Relaxed structures: amorphous B38N38C24 at 2.347 g/cm³

A learned potential made each cell by melting and quenching, and DFT then relaxed it at 0 K.

A cell of the glass, at a fixed density (38 B, 24 C and 38 N atoms), relaxed in r2SCAN+rVV10:
100
Lattice="9.5507 0 0 0 9.5507 0 0 0 9.5507" pbc="T T T"
C 1.425 1.429 0.015
C 1.734 7.905 0.139
C 0.098 2.2 0.347
N 7.354 9.354 0.432
B 7.027 2.622 0.457
N 8.421 7.23 0.501
B 7.3 6.426 0.648
N 0.728 5.574 0.676
B 3.667 5.721 0.854
B 1.655 6.597 0.897
B 8.472 8.626 0.899
C 2.436 8.837 0.949
C 1.955 0.658 1.046
B 4.139 3.095 1.121
B 7.837 3.958 1.215
N 6.017 6.863 1.185
N 6.145 1.688 1.343
B 6.54 0.329 1.481
C 9.43 3.146 1.468
C 3.776 4.426 1.616
B 0.435 4.573 1.694
C 4.922 1.996 1.847
N 2.813 6.686 1.896
N 9.194 9.235 1.969
C 3.008 8.116 2.075
N 1.753 1.051 2.375
B 6.203 7.598 2.423
N 5.939 9.04 2.465
N 4.23 1.184 2.649
C 7.127 4.116 2.578
N 9.358 2.452 2.734
B 0.276 1.001 2.769
B 4.697 9.425 3.018
N 0.416 4.806 3.126
N 3.751 4.772 3.069
B 2.819 1.391 3.194
B 3.297 6.097 3.16
B 9.212 8.55 3.185
C 3.597 8.349 3.326
N 8.931 7.189 3.606
B 9.536 3.506 3.702
C 6.833 3.616 3.677
N 6.584 7.128 3.72
N 0.104 0.111 4.027
B 0.177 5.974 3.953
N 3.644 7.138 4.09
B 4.382 4.285 4.252
C 7.696 7.104 4.302
C 2.777 1.548 4.737
C 6.31 2.753 4.702
C 4.88 2.861 4.7
N 9.25 3.412 5.08
C 0.826 9.447 5.093
C 4.009 1.952 5.319
N 4.579 5.265 5.37
N 0.357 5.855 5.362
B 4.14 6.658 5.389
C 1.932 0.697 5.511
C 7.096 1.886 5.508
N 7.8 6.964 5.748
B 8.549 2.338 5.786
B 0.073 4.541 5.878
C 0.528 8.434 6.088
B 9.395 7.016 6.232
B 6.582 0.729 6.412
N 5.306 9.521 6.372
B 4.271 0.946 6.474
B 7.096 6.118 6.478
B 5.167 4.722 6.6
C 2.158 0.321 6.839
N 4.151 7.25 6.77
N 9.213 2.006 7.035
N 6.46 5.167 7.211
B 5.025 8.337 7.203
C 1.228 8.836 7.216
N 0.204 4.397 7.295
B 0.665 3.045 7.409
N 4.398 3.855 7.436
B 2.906 4.071 7.508
N 7.349 0.414 7.62
N 3.237 0.762 7.551
N 2.479 5.439 7.561
B 1.056 5.519 7.646
N 2.053 2.964 7.684
B 3.544 6.437 7.847
N 0.209 6.701 7.929
B 8.419 1.317 7.977
B 1.046 7.931 8.378
B 2.653 1.868 8.513
C 4.881 3.184 8.517
B 6.879 4.557 8.496
N 5.691 8.226 8.492
B 6.786 9.167 8.678
N 6.203 3.34 8.877
N 4.142 6.397 9.178
N 8.494 1.892 9.335
N 3.968 2.552 9.261
B 9.138 6.139 9.352
N 7.779 5.115 9.534
B 5.267 7.247 9.488

A cell of the glass, at a fixed density (38 B, 24 C and 38 N atoms), relaxed in r2SCAN+rVV10:
100
Lattice="9.5507 0 0 0 9.5507 0 0 0 9.5507" pbc="T T T"
N 5.187 0.908 0.106
N 1.441 6.988 0.079
B 7.537 5.492 0.153
B 5.778 9.191 0.321
N 6.981 6.747 0.439
N 8.949 5.441 0.453
B 6.969 3.439 0.612
B 0.442 0.234 0.728
B 1.612 2.661 0.827
B 8.928 1.963 0.854
B 2.31 6.323 0.926
B 9.368 4.196 0.954
N 8.317 3.203 1.1
B 5.127 1.682 1.269
N 1.189 3.956 1.284
N 5.876 2.937 1.425
N 3.594 6.757 1.424
B 6.037 7.085 1.397
N 5.383 8.354 1.41
N 0.719 1.653 1.546
C 1.902 5.086 1.767
C 9.547 8.697 1.806
B 4.109 8.011 2.011
C 4.231 5.789 2.155
N 5.532 6.051 2.394
C 4.433 1.339 2.59
C 3.174 4.849 2.724
B 5.578 3.307 2.782
C 1.286 5.893 2.925
C 9.268 8.053 2.907
B 0.92 1.894 3.026
N 4.389 2.598 3.21
B 3.19 3.35 3.246
C 0.3 6.819 3.421
N 3.778 8.473 3.356
B 4.512 0.176 3.546
B 6.349 5.506 3.546
N 2.017 2.633 3.64
C 2.411 5.791 3.646
N 6.052 4.135 3.843
N 0.181 1.173 4.033
C 8.384 8.62 4.105
B 8.468 0.571 4.442
N 7.251 6.168 4.366
C 3.473 7.823 4.538
N 5.457 0.158 4.584
C 2.861 6.629 4.714
C 0.21 6.813 4.797
B 7.45 7.562 4.906
B 2.161 2.047 4.987
C 1.001 1.109 5.138
B 6.257 1.221 5.083
B 5.479 3.709 5.139
N 7.635 1.23 5.383
C 9.078 7.98 5.355
B 7.725 5.309 5.481
C 0.498 5.563 5.531
B 5.371 8.628 5.541
C 9.084 4.61 5.568
N 5.701 2.382 5.717
N 3.942 8.332 5.832
N 6.369 7.755 5.947
N 4.411 4.161 5.973
N 3.001 1.934 6.11
C 2.673 6.293 6.074
C 1.075 0.313 6.255
C 1.624 5.496 6.386
B 4.332 2.663 6.46
C 0.198 8.706 6.531
B 7.232 2.102 6.635
B 6.051 6.535 6.75
B 9.217 3.697 6.792
N 7.02 5.439 6.751
B 3.128 9.075 6.94
C 2.37 0.877 7.017
B 3.638 7.122 6.991
B 4.116 5.018 7.069
N 7.935 3.21 7.23
C 1.741 4.512 7.433
N 4.807 6.291 7.359
N 0.778 3.673 7.676
B 7.178 4.341 7.713
N 6.719 1.289 7.779
C 0.292 8.128 7.79
N 4.54 2.542 7.941
N 2.966 8.097 7.895
N 3.021 4.439 7.993
B 5.461 1.57 8.395
B 3.381 3.13 8.538
N 8.911 7.388 8.507
B 2.169 1.064 8.645
B 7.581 0.585 8.7
B 1.697 8.177 8.695
N 6.76 4.418 9.122
B 7.612 7.71 9.121
N 6.94 8.905 9.086
N 2.513 2.299 9.363
B 0.112 6.53 9.442
N 1.598 9.524 9.384
N 8.742 0.927 9.507

A cell of the glass, at a fixed density (38 B, 24 C and 38 N atoms), relaxed in r2SCAN+rVV10:
100
Lattice="9.5507 0 0 0 9.5507 0 0 0 9.5507" pbc="T T T"
B 2.089 0.923 0.131
N 5.702 3.014 0.11
C 0.313 3.88 0.33
B 4.287 2.512 0.438
C 1.569 4.572 0.355
B 6.182 4.273 0.683
B 4.538 6.367 0.748
B 8.768 8.435 1.005
C 7.587 4.885 1.131
B 2.534 7.587 1.148
C 8.957 4.572 1.171
N 5.121 5.196 1.321
N 6.015 9.309 1.292
N 4.015 7.575 1.436
N 8.664 7.208 1.738
C 2.316 0.701 1.784
B 1.616 5.219 1.816
C 8.706 0.016 2.016
C 3.881 2.556 2.024
B 7.582 6.245 1.981
B 5.005 8.536 1.994
B 7.126 0.432 2.095
N 1.774 6.85 2.164
C 3.481 1.185 2.399
N 0.172 5.118 2.354
B 0.265 6.754 2.615
B 5.69 5.097 2.657
C 3.382 3.79 2.757
N 2.694 4.885 2.83
C 1.495 0.423 2.943
C 0.002 0.632 2.903
N 7.117 1.474 3.083
B 8.586 1.813 3.312
C 4.536 3.128 3.267
N 5.807 3.749 3.282
C 6.459 6.258 3.257
B 2.635 6.363 3.331
B 6.935 2.887 3.363
B 8.67 4.611 3.364
N 5.247 8.47 3.493
N 8.36 3.244 3.582
C 7.748 5.823 3.827
C 6.178 7.55 3.848
C 3.709 0.892 3.921
C 2.345 0.219 4.117
C 0.057 7.252 4.203
N 4.069 2.307 4.39
B 4.947 9.501 4.432
C 8.25 6.953 4.47
N 2.841 7.085 4.497
C 7.21 7.917 4.722
C 0.64 8.232 4.938
C 2.118 8.473 4.865
C 7.085 9.127 5.473
N 5.815 0.071 5.645
B 4.352 2.729 5.715
B 0.029 9.306 5.898
N 8.18 0.226 6.012
N 5.132 3.972 6.023
B 3.026 6.908 5.962
N 2.593 8.27 6.275
B 8.034 1.679 6.369
B 6.5 3.563 6.36
N 6.721 2.167 6.488
N 9.179 2.554 6.493
B 4.814 5.264 6.478
N 7.599 4.473 6.61
N 1.006 0.509 6.655
B 8.943 3.982 6.744
N 3.402 5.742 6.706
N 4.253 1.78 6.818
B 0.91 1.946 6.769
B 5.645 1.146 6.917
N 5.871 6.141 6.997
B 7.287 5.799 7.059
N 2.005 2.779 7.204
N 0.457 4.859 7.222
B 2.012 9.169 7.246
B 1.632 4.099 7.615
N 8.294 6.651 7.718
B 3.258 2.114 7.758
B 0.171 6.221 7.841
B 5.454 6.904 8.141
B 3.302 5.669 8.209
N 5.985 0.773 8.431
B 7.759 7.785 8.444
N 1.134 6.988 8.574
N 6.336 7.882 8.685
N 2.229 9.095 8.708
N 2.355 4.681 8.793
N 4.303 6.381 8.87
B 6.594 1.97 9.094
B 8.905 0.655 9.173
N 3.289 1.879 9.203
N 8.03 1.878 9.248
C 1.843 7.876 9.224
N 8.58 8.776 9.184
B 6.039 9.206 9.284
N 0.636 1.333 9.372
B 9.376 2.508 9.426

A cell of the glass, at a fixed density (38 B, 24 C and 38 N atoms), relaxed in r2SCAN+rVV10:
100
Lattice="9.5507 0 0 0 9.5507 0 0 0 9.5507" pbc="T T T"
C 7.062 3.875 0.135
C 6.001 3.03 0.342
C 9.383 4.086 0.394
N 8.304 6.544 0.533
B 1.996 5.843 0.61
N 3.455 1.43 0.654
B 0.008 7.611 0.747
C 8.194 3.389 0.798
B 5.479 8.868 0.861
B 8.057 9.177 0.942
N 6.829 8.436 1.099
C 2.542 4.572 1.236
B 7.054 7.059 1.246
B 9.14 5.479 1.331
N 0.844 6.409 1.428
B 4.505 1.663 1.648
C 5.892 2.306 1.567
B 2.523 1.099 1.791
N 4.497 8.238 1.802
N 9.147 8.689 1.785
C 8.28 2.535 1.895
C 2.242 3.6 1.917
N 6.116 6.248 1.948
N 2.107 9.315 2.21
B 4.847 6.921 2.332
C 7.006 2.107 2.447
C 1.75 2.393 2.53
B 0.884 8.724 2.516
B 0.104 2.419 2.713
N 8.304 5.28 2.708
N 3.963 1.016 2.782
B 3.536 9.015 2.798
B 6.866 5.462 2.902
B 1.024 6.365 2.907
N 4.106 6.255 3.44
N 1.083 7.629 3.528
N 0.806 5.19 3.745
C 7.009 1.401 3.755
C 9.076 5.026 3.82
C 3.801 1.809 3.891
C 2.493 2.378 3.879
N 9.3 2.26 4.074
N 6.26 5.109 4.18
C 8.372 1.243 4.321
B 3.191 7.055 4.274
N 3.599 8.483 4.256
B 5.118 5.97 4.443
C 6.047 1.063 4.725
C 4.72 1.607 4.899
N 1.94 2.769 5.017
N 8.486 4.587 5.012
B 1.1 7.466 4.969
N 8.922 0.383 5.074
B 0.538 2.503 5.244
B 7.073 4.496 5.18
B 4.516 8.244 5.337
N 2.259 6.665 5.386
N 5.077 6.877 5.584
B 8.529 8.749 5.717
N 0.014 7.754 5.852
B 6.31 0.232 6.15
B 4.094 1.088 6.203
B 9.384 4.377 6.2
B 1.893 5.556 6.191
B 2.647 2.977 6.306
N 7.22 8.598 6.259
N 6.534 3.887 6.42
N 4.728 9.3 6.467
N 0.111 2.997 6.569
N 2.804 4.383 6.681
N 0.551 5.492 6.737
B 9.325 6.716 6.787
B 6.673 2.608 6.851
N 3.05 1.705 6.95
C 5.643 6.546 7.001
B 6.988 7.389 6.996
N 6.706 1.33 7.273
B 6.009 4.92 7.578
N 8.135 6.749 7.567
B 4.05 8.538 7.616
B 2.182 0.763 7.721
C 3.613 4.75 7.692
C 4.498 7.057 7.821
B 0.444 2.593 7.957
N 2.726 8.991 7.974
N 0.869 1.172 8.166
C 4.737 4.061 8.178
C 3.537 6.159 8.226
B 6.847 0.683 8.635
N 7.072 4.865 8.705
B 1.898 8.024 8.709
B 0.022 0.167 8.803
B 7.9 6.008 8.764
C 4.957 2.914 8.9
N 0.487 3.623 8.948
C 2.397 6.586 8.955
N 0.581 8.4 9.116
N 5.491 0.33 9.242
N 8.139 0.388 9.239
B 4.44 1.443 9.213

A cell of the glass, at a fixed density (38 B, 24 C and 38 N atoms), relaxed in r2SCAN+rVV10:
100
Lattice="9.5507 0 0 0 9.5507 0 0 0 9.5507" pbc="T T T"
B 2.215 0.514 0.113
B 9.095 0.666 0.094
N 3.899 7.327 0.248
B 8.528 5.778 0.29
N 7.574 4.638 0.377
N 8.058 9.258 0.384
B 6.565 9.474 0.387
N 0.876 0.105 0.503
N 6.421 1.483 0.481
B 6.155 4.99 0.503
B 4.485 8.755 0.578
C 8.676 8.101 0.718
N 3.506 0.24 0.829
B 0.657 8.282 0.885
N 5.685 6.288 1.019
C 8.022 6.978 1.088
C 2.733 2.466 1.228
N 1.617 7.265 1.238
N 9.34 3.323 1.394
B 4.275 6.557 1.439
B 8.009 3.805 1.465
B 3.829 1.392 1.615
N 5.795 8.742 1.611
B 6.147 2.051 1.755
B 6.604 7.184 1.816
C 0.401 2.402 2.257
C 1.886 2.423 2.319
C 6.851 3.294 2.415
B 1.983 6.608 2.455
N 3.482 6.344 2.568
C 5.752 0.027 2.75
C 5.045 1.333 2.696
N 9.204 1.483 2.826
C 7.138 4.259 3.202
N 1.104 6.082 3.545
C 6.607 6.874 3.505
C 0.358 0.597 3.619
C 2.41 1.891 3.603
B 7.571 5.586 3.775
B 9.212 6.321 3.788
C 7.359 8.1 3.843
C 6.62 9.35 3.792
B 4.003 6.31 3.932
C 1.665 0.898 4.126
C 4.873 2.015 4.071
C 8.715 7.875 4.233
C 0.194 8.905 4.23
N 5.331 6.929 4.281
C 3.587 2.351 4.387
B 1.73 5.269 4.57
C 6.767 0.801 4.838
N 3.181 5.428 4.818
N 2.9 8.296 4.822
C 6.031 1.949 5.017
B 1.658 9.096 4.999
N 8.402 5.57 5.16
B 5.294 7.906 5.34
N 0.922 4.293 5.38
N 3.16 3.075 5.544
B 3.839 4.378 5.537
B 9.001 4.242 5.597
B 8.725 6.896 5.648
C 3.847 8.307 5.679
B 1.684 3.141 5.804
B 7.253 0.044 6.092
N 8.228 3.07 6.081
N 5.153 4.608 6.185
B 6.709 2.753 6.331
B 9.067 1.883 6.386
N 0.943 2.093 6.431
N 6.186 8.579 6.384
N 8.556 0.429 6.639
B 9.531 8.918 6.743
N 1.432 9.258 6.671
N 9.264 7.453 6.867
C 5.306 5.51 7.016
N 3.812 8.669 7.07
B 1.621 1.088 7.2
B 2.411 8.434 7.431
B 5.222 8.74 7.495
N 6.325 2.596 7.808
N 5.485 6.321 7.88
B 0.527 6.898 8.007
N 3.595 3.26 8.32
N 1.831 7.47 8.276
N 2.207 1.267 8.437
B 5.059 3.148 8.471
B 7.187 2.095 8.9
N 1.15 3.559 8.887
N 0.2 5.743 8.89
N 5.59 8.687 8.929
N 8.688 1.916 8.991
C 1.313 4.863 9.037
B 2.449 2.623 9.057
B 5.265 7.09 9.11
B 3.706 4.42 9.164
N 2.55 5.355 9.296
B 9.526 2.981 9.488
N 5.126 4.201 9.535
B 2.472 6.914 9.534
